Relaxed surfaces of Sn4Se7 (R-3)

Miller indices refer to the conventional cell with roughly a = 10.3 Å, c = 19.4 Å. A slab's termination, or an adsorbate's site, needn't be the most stable one. Unless it was free, the lattice is the bulk crystal's, which may come from another functional.

A (11-20) slab (42 Se and 24 Sn atoms), relaxed in r2SCAN+rVV10:
66
Lattice="8.7838 0 0 -3.2299 13.1244 0 0 0 30.4572" pbc="T T F"
Se 1.921 6.009 6.76
Sn 4.232 4.82 7.701
Se -1.029 8.143 7.892
Se 5.914 11.371 8.306
Se 7.311 4.296 8.567
Sn 1.426 7.505 8.649
Se 6.266 0.548 9.307
Se 4.359 7.015 9.361
Se 1.738 9.893 9.624
Sn -0.912 10.302 9.586
Sn 6.979 6.525 9.911
Se 3.626 3.355 10.038
Sn 5.372 13.001 10.241
Sn 6.283 2.863 10.466
Se 0.989 6.073 10.851
Se -0.704 12.635 10.952
Se 0.011 2.272 11.494
Sn 3.668 5.564 11.587
Se -1.73 8.946 11.69
Se 6.241 5.036 12.309
Sn 1.071 8.353 12.359
Se 4.591 11.697 12.388
Se 5.258 1.453 12.967
Se 3.707 7.873 13.034
Sn -1.592 11.27 13.098
Sn 7.812 1.01 13.664
Se 1.113 10.801 13.741
Se 2.695 4.244 13.765
Se 1.687 0.455 14.519
Sn 5.278 3.746 14.507
Se 0.175 7.039 14.572
Se 7.922 3.259 15.142
Sn 4.392 0 15.229
Sn 2.777 6.562 15.229
Se -2.368 9.866 15.316
Se 5.379 6.086 15.885
Sn 0.276 9.379 15.95
Se 3.867 12.669 15.939
Se 4.441 2.323 16.716
Se 2.859 8.881 16.692
Sn -2.258 12.114 16.793
Sn 7.146 1.854 17.36
Se 1.847 5.251 17.423
Se 0.296 11.672 17.49
Se 0.963 1.427 18.069
Sn 4.483 4.772 18.098
Se -0.687 8.088 18.149
Se 7.284 4.178 18.767
Sn 1.886 7.561 18.87
Se 5.543 10.852 18.963
Se 6.258 0.489 19.505
Se 4.565 7.052 19.606
Sn -0.729 10.261 19.991
Sn 0.182 0.124 20.217
Se 1.928 9.77 20.419
Sn -1.425 6.6 20.546
Se 3.816 3.231 20.834
Sn 6.466 2.823 20.871
Se 1.195 6.109 21.096
Se -0.712 12.576 21.151
Sn 4.128 5.62 21.809
Se -1.757 8.828 21.89
Se -0.36 1.753 22.151
Se 6.583 4.981 22.566
Sn 1.322 8.304 22.756
Se 3.633 7.115 23.697

A (0001) slab (56 Se and 32 Sn atoms), relaxed in r2SCAN+rVV10:
88
Lattice="10.2726 0 0 0 17.7926 0 0 0 27.2384" pbc="T T F"
Sn 10.265 -0.001 7.145
Se 0.691 2.107 8.741
Se 1.459 16.131 8.744
Se 8.079 17.358 8.735
Se 4.363 0.889 8.827
Se 7.302 3.395 8.811
Se 3.698 4.662 8.815
Se 0.006 5.954 8.832
Se 6.664 7.212 8.757
Se 2.935 8.427 8.764
Se 9.568 9.763 8.787
Se 5.856 11.05 8.764
Se 2.195 12.248 8.806
Se 8.826 13.533 8.802
Se 5.135 14.789 8.834
Sn 8.057 5.495 10.344
Sn 4.533 6.79 10.306
Sn 0.733 8.098 10.338
Sn 7.304 9.408 10.293
Sn 3.641 10.479 10.307
Sn 6.657 13.117 10.341
Sn 2.159 0.529 10.405
Sn 8.706 1.645 10.389
Sn 5.13 2.984 10.417
Sn 1.546 4.354 10.44
Sn 0.01 11.845 10.4
Sn 2.98 14.256 10.435
Sn 9.616 15.633 10.389
Sn 5.728 16.955 10.434
Se 10.246 0.005 11.949
Se 8.784 7.664 11.948
Se 5.161 8.893 11.92
Se 8.082 11.435 11.949
Se 6.573 1.287 11.991
Se 2.937 2.563 11.997
Se 9.519 3.775 11.969
Se 5.885 5.098 11.961
Se 2.265 6.433 11.995
Se 1.481 10.156 11.954
Se 4.438 12.609 11.996
Se 0.73 13.951 11.982
Se 7.389 15.24 11.973
Se 3.57 16.545 12.013
Sn 10.255 5.97 13.6
Sn 5.154 14.788 13.639
Se 2.2 0.402 15.242
Se 8.836 1.678 15.248
Se 1.566 4.214 15.225
Se 0.698 8.15 15.243
Se 2.871 14.325 15.243
Se 5.163 2.96 15.289
Se 8.02 5.518 15.266
Se 4.407 6.807 15.257
Se 7.327 9.323 15.289
Se 3.655 10.602 15.284
Se 10.248 11.865 15.318
Se 6.625 13.094 15.291
Se 9.524 15.66 15.277
Se 5.89 16.983 15.27
Sn 6.703 1.32 16.849
Sn 2.977 2.436 16.833
Sn 9.681 3.803 16.804
Sn 5.793 5.125 16.849
Sn 2.156 6.502 16.804
Sn 5.126 8.913 16.838
Sn 3.591 16.404 16.798
Sn 0.007 17.775 16.822
Sn 8.752 7.642 16.897
Sn 1.496 10.279 16.932
Sn 8.104 11.35 16.945
Sn 4.404 12.66 16.901
Sn 0.603 13.968 16.933
Sn 7.352 15.263 16.894
Se 0.774 2.077 18.411
Se 0.001 5.969 18.405
Se 6.583 7.225 18.436
Se 2.941 8.51 18.433
Se 5.131 14.804 18.406
Se 1.438 16.096 18.424
Se 8.106 17.363 18.428
Se 4.446 0.858 18.498
Se 7.33 3.4 18.503
Se 3.677 4.627 18.494
Se 9.553 9.708 18.474
Se 5.84 10.995 18.451
Se 2.201 12.331 18.474
Se 8.745 13.547 18.482
Sn 5.144 2.966 20.093

A (11-23) slab (42 Se and 24 Sn atoms), relaxed in r2SCAN+rVV10 with the first 33 atoms held:
66
Lattice="8.7838 0 0 -2.777 16.748 0 0 0 28.9404" pbc="T T F"
Se 4.941 0.879 11.705
Sn -1.191 14.469 11.669
Se 3.196 7.374 12.024
Sn 6.692 10.776 12.14
Se 1.364 13.912 12.355
Sn 7.622 0.417 12.458
Se 2.319 3.67 12.561
Sn 5.775 6.805 12.775
Se 0.487 10.208 12.891
Sn 4.874 3.112 13.246
Se -1.258 16.702 13.21
Se -0.395 6.443 13.498
Se -2.135 12.948 13.75
Se 7.578 2.756 14.036
Sn 1.376 16.124 13.981
Se 5.731 9.22 14.267
Sn 0.453 12.439 14.47
Se 3.958 15.658 14.674
Se 4.889 5.374 14.904
Sn -0.47 8.754 14.96
Se 3.041 11.931 15.19
Se 4.078 1.688 15.442
Sn 7.593 5.018 15.694
Se 2.164 8.176 15.73
Se 0.419 14.67 16.049
Sn 6.692 1.325 16.165
Se 1.364 4.461 16.38
Sn 4.845 7.714 16.483
Se -0.458 10.966 16.586
Sn 2.998 14.102 16.8
Se 0.487 0.757 16.916
Se 7.525 7.251 17.235
Sn 2.097 10.409 17.271
Se 4.841 13.85 7.217
Se 5.63 9.664 7.4
Se 3.206 6.663 8.418
Sn -0.737 9.579 8.593
Sn 5.232 11.91 8.632
Sn 5.595 16.134 8.679
Se 3.055 2.941 8.928
Se -0.498 15.868 9.483
Se -1.165 12.101 9.729
Sn 4.256 8.523 9.793
Se 3.559 10.948 10.348
Se 8.388 1.97 10.464
Sn 3.355 5.01 10.456
Se 6.733 8.067 10.471
Sn 2.117 1.487 10.867
Se 4.964 14.812 10.974
Se 5.864 4.657 11.147
Se 6.586 3.481 17.757
Se 5.601 13.771 17.831
Se 4.74 9.989 17.909
Sn 1.609 6.608 18.075
Se 2.904 16.618 18.203
Se 4.108 6.078 18.421
Sn 0.301 3.104 18.495
Se 2.003 12.735 18.864
Sn 5.34 16.29 19.074
Se 1.421 8.973 19.418
Se 0.607 5.208 19.987
Sn 4.375 12.923 19.996
Sn 4.102 8.705 20.24
Se 0.348 1.469 20.467
Se 4.698 15.055 21.278
Se 4.738 11.039 21.517

A (11-23) slab (70 Se and 40 Sn atoms), relaxed in r2SCAN+rVV10 with the first 33 atoms held:
110
Lattice="8.7838 0 0 -2.777 16.748 0 0 0 36.9904" pbc="T T F"
Sn 7.593 5.018 15.694
Se 2.164 8.176 15.73
Se 0.419 14.67 16.049
Sn 6.692 1.325 16.165
Se 1.364 4.461 16.38
Sn 4.845 7.714 16.483
Se -0.458 10.966 16.586
Sn 2.998 14.102 16.8
Se 0.487 0.757 16.916
Se 7.525 7.251 17.235
Sn 2.097 10.409 17.271
Se 5.612 13.739 17.523
Se 6.649 3.496 17.775
Sn 1.376 6.673 18.006
Se 4.801 10.053 18.061
Se 2.954 16.517 18.292
Sn 0.453 2.988 18.495
Se 3.958 6.207 18.699
Se 2.112 12.671 18.929
Sn 5.537 16.051 18.985
Se 3.041 2.48 19.215
Se 1.301 8.985 19.467
Sn 4.816 12.315 19.719
Se -0.613 15.473 19.755
Se 0.419 5.219 20.074
Sn 3.915 8.622 20.19
Se -1.413 11.758 20.405
Sn 2.068 15.01 20.508
Se 8.326 1.515 20.611
Sn 2.998 4.651 20.825
Se 6.494 8.053 20.941
Sn 2.097 0.958 21.296
Se 4.748 14.548 21.26
Se 5.297 13.817 6.991
Se 6.302 9.585 7.315
Se 3.715 6.556 8.181
Sn 5.63 11.846 8.389
Sn 5.753 16.098 8.53
Se 3.19 2.954 8.848
Sn -0.243 9.632 8.874
Sn 4.691 8.477 9.504
Se -0.414 15.91 9.497
Se 3.738 10.852 9.833
Se -0.986 12.138 9.816
Se -0.324 2.027 10.324
Sn 3.626 5.027 10.327
Se 7.022 8.083 10.555
Sn 2.18 1.577 10.802
Se 5.026 14.796 10.833
Se 6.049 4.618 11.227
Se 4.936 0.871 11.725
Se 3.467 7.437 11.737
Sn -1.209 14.637 11.729
Sn 6.553 10.878 12.094
Sn 7.633 0.425 12.229
Se 1.327 13.943 12.345
Se 2.45 3.773 12.46
Sn 5.856 6.828 12.823
Se 0.376 10.272 12.858
Se 1.568 0.107 13.193
Sn 4.946 3.09 13.252
Se -0.345 6.448 13.542
Se -2.098 13.115 13.75
Sn 1.395 16.148 13.984
Se 7.605 2.767 14.09
Se 5.718 9.159 14.323
Sn 0.429 12.466 14.464
Se 3.943 15.646 14.719
Se 4.902 5.379 14.894
Sn -0.463 8.786 14.961
Se 3.019 11.947 15.182
Se 4.077 1.717 15.436
Se 5.604 4.292 21.548
Se 3.891 10.785 21.802
Sn -1.422 13.955 22.005
Se 4.752 0.58 22.096
Se 2.957 7.065 22.267
Sn 6.481 10.273 22.528
Se 1.147 13.505 22.734
Se 2.084 3.219 22.889
Sn 5.528 6.605 23.032
Se 0.272 9.82 23.339
Se -1.509 16.271 23.441
Sn 4.76 2.886 23.713
Se -0.646 6.02 23.817
Se 6.371 12.534 24.067
Sn 1.045 15.863 24.227
Se 7.293 2.282 24.427
Se 5.606 8.817 24.646
Sn 2.063 5.555 24.692
Sn 0.127 12.047 24.944
Se 3.544 15.344 24.953
Se 4.745 5.121 25.233
Sn -0.612 8.28 25.401
Se 3.719 1.338 25.759
Se 2.755 11.686 26.011
Sn 7.563 4.482 26.133
Se 1.988 7.866 26.081
Se 0.015 14.497 26.309
Sn 6.207 0.988 26.528
Se 1.259 3.907 26.556
Se -0.853 10.606 26.982
Sn 2.468 14.158 27.187
Se 7.41 6.841 27.515
Se 6.493 3.091 28.023
Sn 1.479 10.841 28.161
Sn 1.28 6.6 28.405
Se 3.561 16.095 28.494
Se 1.767 12.996 29.418
Se 1.83 8.951 29.683

A (2-1-13) slab (42 Se and 24 Sn atoms), relaxed in r2SCAN+rVV10 with the first 24 atoms held:
66
Lattice="8.7838 0 0 2.777 16.748 0 0 0 26.2449" pbc="T T F"
Sn 4.869 9.757 11.055
Se 2.29 10.692 11.165
Se 5.829 12.369 11.406
Sn 3.247 13.191 11.55
Se 9.397 14.147 11.667
Sn 6.716 15.01 11.856
Se 4.035 15.873 12.044
Sn 7.408 0.082 12.161
Se 4.826 0.904 12.305
Se 8.365 2.58 12.546
Sn 5.786 3.516 12.656
Se 3.172 4.288 12.896
Se 6.672 6.042 13.1
Sn 3.968 6.859 13.391
Se 1.413 7.739 13.464
Se 4.912 9.413 13.736
Sn 2.324 10.285 13.868
Se 8.52 11.156 14
Se 3.235 12.831 14.272
Sn 9.464 13.711 14.345
Se 6.76 14.527 14.636
Se 10.26 16.281 14.84
Sn 4.869 0.306 15.08
Se 2.29 1.241 15.19
Se 8.099 3.816 7.23
Se 3.136 5.109 7.352
Se 9.716 8.366 7.409
Se 6.491 6.948 7.707
Sn 3.822 7.586 7.787
Sn 9.542 5.802 7.86
Se 8.189 11.9 7.961
Sn 7.396 9.438 8.304
Se 4.78 10.446 8.322
Se 3.391 13.907 8.65
Sn 5.916 12.876 8.809
Se 6.724 15.413 9.108
Se 2.123 2.01 9.344
Se 7.484 0.415 9.41
Sn 4.101 16.341 9.465
Sn 8.431 2.93 9.752
Se 5.776 3.843 10.016
Se 9.254 5.553 10.434
Sn 6.655 6.36 10.37
Se 3.997 7.257 10.579
Se 7.496 8.96 10.875
Se 5.83 2.9 15.397
Sn 3.27 3.78 15.596
Se 9.391 4.542 15.66
Sn 6.75 5.563 16.073
Se 4.114 6.405 16.09
Sn 1.405 7.355 16.279
Se 7.569 8.212 16.617
Sn 8.597 10.94 16.604
Se 2.295 10.006 16.659
Se 9.482 13.414 17.06
Sn 6.811 14.144 17.285
Se 6.32 11.587 17.641
Sn 2.323 0.764 17.769
Se 7.728 16.681 17.763
Se 4.471 14.987 18.023
Sn 9.451 4.076 18.248
Se 3.285 3.289 18.265
Se 8.843 1.636 18.749
Se 6.831 4.877 18.674
Se 1.403 6.396 19.19
Sn 7.675 7.384 19.309

A (10-11) slab (56 Se and 32 Sn atoms), relaxed in r2SCAN+rVV10 with the first 38 atoms held:
88
Lattice="8.7838 0 0 -3.2299 16.6666 0 0 0 30.4586" pbc="T T F"
Sn 3.7 3.427 11.796
Sn 6.477 11.761 11.796
Se 6.282 2.637 12.067
Se 0.275 10.971 12.067
Se 2.743 1.053 12.666
Se 5.52 9.386 12.666
Sn 5.322 0.181 13.021
Sn -0.685 8.514 13.021
Se 1.929 7.722 13.184
Se 4.706 16.055 13.184
Se 7.213 6.087 13.853
Se 1.206 14.421 13.853
Sn 1.133 5.232 13.992
Sn 3.91 13.566 13.992
Se 3.688 4.426 14.353
Se -2.319 12.759 14.353
Se 0.189 2.828 14.924
Se 2.966 11.162 14.924
Sn 2.777 2.002 15.229
Sn 5.554 10.335 15.229
Se 5.365 1.175 15.534
Se -0.642 9.508 15.534
Se 4.643 7.911 16.105
Se -1.364 16.244 16.105
Sn 7.198 7.104 16.466
Sn 1.191 15.438 16.466
Se 1.118 6.249 16.606
Se 3.895 14.583 16.606
Se 6.402 4.615 17.275
Se 0.395 12.948 17.275
Sn 0.232 3.822 17.438
Sn 3.009 12.156 17.438
Se 2.811 2.95 17.793
Se 5.588 11.284 17.793
Se 8.055 1.366 18.392
Se 2.049 9.699 18.392
Sn 1.854 0.576 18.662
Sn 4.631 8.909 18.662
Se -0.713 15.419 6.889
Se 6.007 5.167 7.031
Sn -3.098 16.58 7.16
Se 1.821 6.062 7.894
Se 4.773 14.174 8.095
Se 7.63 4.263 8.48
Sn 3.942 4.948 8.502
Sn -1.374 13.561 8.451
Se -1.917 10.97 8.597
Se 1.289 12.748 8.557
Se 3.513 2.56 9.236
Sn 6.468 1.807 9.279
Se 2.729 9.32 9.495
Sn 0.47 10.433 9.495
Se 0.284 0.843 9.789
Se -0.757 7.779 10.283
Se 2.075 15.997 10.373
Sn 1.808 7.03 10.45
Sn 4.7 15.246 10.584
Se 4.486 6.044 10.805
Se -1.401 14.43 10.931
Sn 7.194 5.241 11.049
Sn 1.247 13.55 11.132
Se 3.814 12.662 11.447
Se 1.065 4.367 11.452
Se -1.518 7.97 19.007
Se 1.287 16.341 19.012
Sn 3.854 15.453 19.327
Sn 1.137 7.095 19.409
Se -2.282 14.573 19.528
Se 3.845 6.292 19.653
Sn 0.401 13.758 19.874
Sn 6.523 5.307 20.008
Se 3.026 13.007 20.086
Se 0.304 4.557 20.176
Se -0.737 11.494 20.67
Sn 7.861 1.904 20.963
Se 5.602 3.017 20.964
Se 4.818 9.776 21.223
Sn 1.863 10.53 21.18
Se 1.464 1.367 21.861
Se 3.812 16.255 21.902
Sn 4.389 7.389 21.957
Se 0.701 8.073 21.979
Sn -2.309 15.443 22.008
Se 0.328 14.829 22.363
Se 6.51 6.275 22.565
Sn -0.584 12.423 23.299
Se 2.324 7.17 23.427
Se 5.814 13.584 23.57

A (0001) slab (28 Se and 16 Sn atoms), relaxed in r2SCAN+rVV10 with the first 22 atoms held:
44
Lattice="10.2726 0 0 -5.1363 8.8963 0 0 0 25.6064" pbc="T T F"
Se 0.75 2.089 10.344
Se 0 5.931 10.312
Se -3.702 7.203 10.344
Se 2.952 8.501 10.344
Se 4.416 0.778 10.355
Se 7.391 3.435 10.355
Se 3.602 4.683 10.355
Sn 5.136 2.965 11.987
Se 6.67 1.248 13.619
Se 2.882 2.496 13.619
Se -0.75 3.842 13.63
Se 5.857 5.153 13.619
Se 2.184 6.326 13.63
Se -1.434 7.625 13.63
Se 0 0 13.662
Sn 4.519 0.815 15.217
Sn 0.617 2.151 15.237
Sn 7.307 3.507 15.217
Sn 3.582 4.575 15.217
Sn 0 5.931 15.227
Sn -3.582 7.287 15.237
Sn 2.965 8.355 15.237
Se 2.192 0.425 7.194
Se 8.809 1.686 7.194
Se 1.511 4.23 7.171
Se -2.229 5.473 7.171
Se 4.408 6.786 7.194
Se 0.718 8.09 7.171
Se 5.136 2.965 7.252
Sn -0.634 3.811 8.705
Sn 2.152 6.442 8.705
Sn -1.519 7.539 8.705
Sn 0 0 8.774
Sn 6.642 1.267 8.754
Sn 2.913 2.511 8.754
Sn 5.854 5.118 8.754
Se 5.136 2.965 16.813
Se 1.426 4.25 16.822
Se -2.169 5.537 16.822
Se 0.743 8.006 16.822
Se 2.178 0.455 16.906
Se 8.789 1.658 16.906
Se 4.442 6.783 16.906
Sn 0 0 18.486

A (3-1-24) slab (56 Se and 32 Sn atoms), relaxed in r2SCAN+rVV10 with the first 44 atoms held:
88
Lattice="8.7838 0 0 -3.2299 24.3793 0 0 0 22.765" pbc="T T F"
Sn 0.232 0.189 9.922
Se 1.118 2.754 9.943
Sn 3.91 10.523 9.905
Se 6.402 0.991 10.031
Se 4.643 4.488 10.022
Se -0.642 6.184 10.013
Sn 5.554 7.065 10
Se 2.966 7.946 9.986
Se 6.465 9.643 9.978
Se 4.706 13.14 9.969
Se -0.487 14.882 10.032
Se 3.052 16.576 9.993
Sn 0.47 17.41 9.999
Se -2.164 18.373 9.957
Sn 3.939 19.255 10
Se 1.258 20.137 10.043
Sn -1.376 21.1 10.001
Se 4.826 21.935 10.007
Se -0.419 23.628 9.968
Sn 7.198 3.607 10.095
Se 1.206 11.376 10.057
Sn 2.092 13.942 10.078
Se 3.843 1.855 12.722
Se 5.588 7.11 12.733
Sn 3.009 8.05 12.687
Se 3.895 10.616 12.708
Se 0.458 17.504 12.743
Sn -2.097 18.385 12.67
Se -1.301 21.001 12.734
Se 0.275 0.057 12.758
Sn 6.477 0.892 12.764
Sn 1.162 2.737 12.765
Se 7.265 3.619 12.808
Sn 4.631 4.581 12.766
Se 2.049 5.416 12.772
Se 0.395 8.852 12.796
Se -1.364 12.349 12.787
Se 2.135 14.045 12.778
Sn -0.453 14.927 12.765
Se 5.743 15.808 12.752
Se 3.983 19.237 12.822
Sn 4.869 21.803 12.843
Se 2.29 22.743 12.797
Sn 1.191 11.469 12.86
Se 1.611 5.137 6.547
Se 5.281 15.843 6.607
Se 1.901 22.617 6.609
Se 3.415 1.697 6.667
Se 0.019 8.643 6.75
Se -1.501 12.091 6.807
Se 0.68 17.691 6.826
Se 0.168 0.084 7.223
Se 5.579 6.984 7.246
Se 3.82 10.233 7.207
Sn 4.65 13.272 7.218
Sn 1.078 2.689 7.273
Sn 1.03 11.329 7.26
Se 1.954 14.072 7.329
Sn 3.101 16.838 7.34
Se 3.92 19.38 7.263
Se -1.337 21.021 7.263
Sn -0.413 23.628 7.339
Se 7.208 3.489 7.368
Sn -0.658 6.059 7.405
Sn 6.465 9.62 7.355
Sn 1.297 20.244 7.406
Sn 3.804 1.748 15.359
Sn 2 5.154 15.425
Se 3.147 7.92 15.436
Sn -1.364 12.372 15.41
Sn 5.759 15.933 15.36
Se -2.107 18.503 15.397
Sn 2.284 22.744 15.426
Se 6.438 0.971 15.502
Se 1.181 2.611 15.502
Sn 0.451 8.72 15.547
Sn 4.071 10.663 15.505
Se -0.478 15.008 15.519
Sn 4.023 19.303 15.492
Se 4.933 21.908 15.542
Se 1.281 11.759 15.558
Se 4.421 4.3 15.939
Se 6.602 9.901 15.958
Se 5.082 13.349 16.015
Se 1.686 20.295 16.098
Se -0.18 6.149 16.158
Se 3.49 16.855 16.218
Se -0.03 23.754 16.156
